Relaxed structures: Bi(0001) on N-ended TaN(10−12) (tungsten carbide structure)

The metal film is strained to fit the substrate, and the learned potential PET-MAD placed it. DFT then relaxed the substrate's upper half and the film's two nearest planes, with the rest of the film rigid.

The substrate's slab alone (42 N and 42 Ta atoms), relaxed in r2SCAN+rVV10:
84
Lattice="-3.9441 7.8549 0 -11.7437 -2.6183 0 0 0 31.4657" pbc="T T F"
Ta -11.637 -2.566 5.5
Ta -12.951 0.052 5.5
Ta -6.422 0.052 5.5
Ta -14.266 2.67 5.5
Ta -7.737 2.67 5.5
Ta -9.052 5.289 5.5
N -10.989 -0.6 6.297
N -4.459 -0.6 6.297
N -12.303 2.019 6.297
N -5.774 2.019 6.297
N -13.618 4.637 6.297
N -7.089 4.637 6.297
Ta -9.02 0.389 6.587
Ta -2.491 0.389 6.587
Ta -10.335 3.007 6.587
Ta -3.806 3.007 6.587
Ta -11.649 5.625 6.587
Ta -5.12 5.625 6.587
N -7.06 -0.267 7.48
N -8.375 2.351 7.48
N -1.846 2.351 7.48
N -9.689 4.969 7.48
N -3.16 4.969 7.48
N -4.475 7.588 7.48
Ta -10.331 -1.909 7.897
Ta -11.645 0.71 7.897
Ta -5.116 0.71 7.897
Ta -12.96 3.328 7.897
Ta -6.431 3.328 7.897
Ta -7.745 5.946 7.897
N -9.696 0.049 8.696
N -3.167 0.049 8.696
N -11.011 2.667 8.696
N -4.482 2.667 8.696
N -12.325 5.286 8.696
N -5.796 5.286 8.696
Ta -7.755 1.024 9.161
Ta -1.226 1.024 9.161
Ta -9.07 3.642 9.161
Ta -2.541 3.642 9.161
Ta -10.385 6.26 9.161
Ta -3.855 6.26 9.161
N -11.03 -2.259 10.014
N -12.344 0.359 10.014
N -5.815 0.359 10.014
N -13.659 2.977 10.014
N -7.13 2.977 10.014
N -8.445 5.595 10.014
Ta -9.086 -1.283 10.377
Ta -10.401 1.335 10.377
Ta -3.872 1.335 10.377
Ta -11.716 3.953 10.377
Ta -5.187 3.953 10.377
Ta -6.501 6.571 10.377
N -8.461 0.67 11.141
N -1.932 0.669 11.141
N -9.776 3.288 11.141
N -3.247 3.288 11.141
N -11.091 5.906 11.141
N -4.562 5.906 11.141
Ta -11.677 -0.945 11.768
Ta -5.148 -0.945 11.768
Ta -12.992 1.673 11.768
Ta -6.463 1.673 11.768
Ta -14.306 4.292 11.768
Ta -7.777 4.292 11.768
N -9.754 -1.616 12.373
N -11.068 1.002 12.373
N -4.539 1.002 12.373
N -12.383 3.621 12.373
N -5.854 3.621 12.373
N -7.169 6.239 12.373
Ta -7.885 -0.677 12.882
Ta -9.199 1.942 12.882
Ta -2.67 1.942 12.882
Ta -10.514 4.56 12.882
Ta -3.985 4.56 12.882
Ta -5.299 7.178 12.882
N -7.67 1.071 13.641
N -1.14 1.071 13.641
N -8.984 3.689 13.641
N -2.455 3.689 13.641
N -10.299 6.307 13.641
N -3.77 6.307 13.641

The strained film alone (36 Bi atoms), relaxed in r2SCAN+rVV10:
36
Lattice="-3.9441 7.8549 0 -11.7437 -2.6183 0 0 0 31.4657" pbc="T T F"
Bi -2.063 -0.262 15.696
Bi -6.635 0.175 15.696
Bi -11.207 0.611 15.696
Bi -4.036 3.666 15.696
Bi -8.607 4.102 15.696
Bi -13.179 4.539 15.696
Bi -11.413 -1.914 17.34
Bi -4.241 1.141 17.34
Bi -8.813 1.577 17.34
Bi -13.385 2.013 17.34
Bi -6.213 5.068 17.34
Bi -10.785 5.504 17.34
Bi -8.988 -1.072 19.914
Bi -1.816 1.982 19.914
Bi -6.388 2.419 19.914
Bi -10.96 2.855 19.914
Bi -3.788 5.91 19.914
Bi -8.36 6.346 19.914
Bi -6.597 -0.054 21.527
Bi -11.169 0.382 21.527
Bi -3.997 3.437 21.527
Bi -8.569 3.873 21.527
Bi -13.141 4.31 21.527
Bi -5.969 7.364 21.527
Bi -11.378 -2.091 23.925
Bi -4.206 0.964 23.925
Bi -8.778 1.4 23.925
Bi -13.35 1.837 23.925
Bi -6.178 4.891 23.925
Bi -10.75 5.328 23.925
Bi -8.988 -1.072 25.538
Bi -1.816 1.982 25.538
Bi -6.388 2.419 25.538
Bi -10.96 2.855 25.538
Bi -3.788 5.91 25.538
Bi -8.36 6.346 25.538
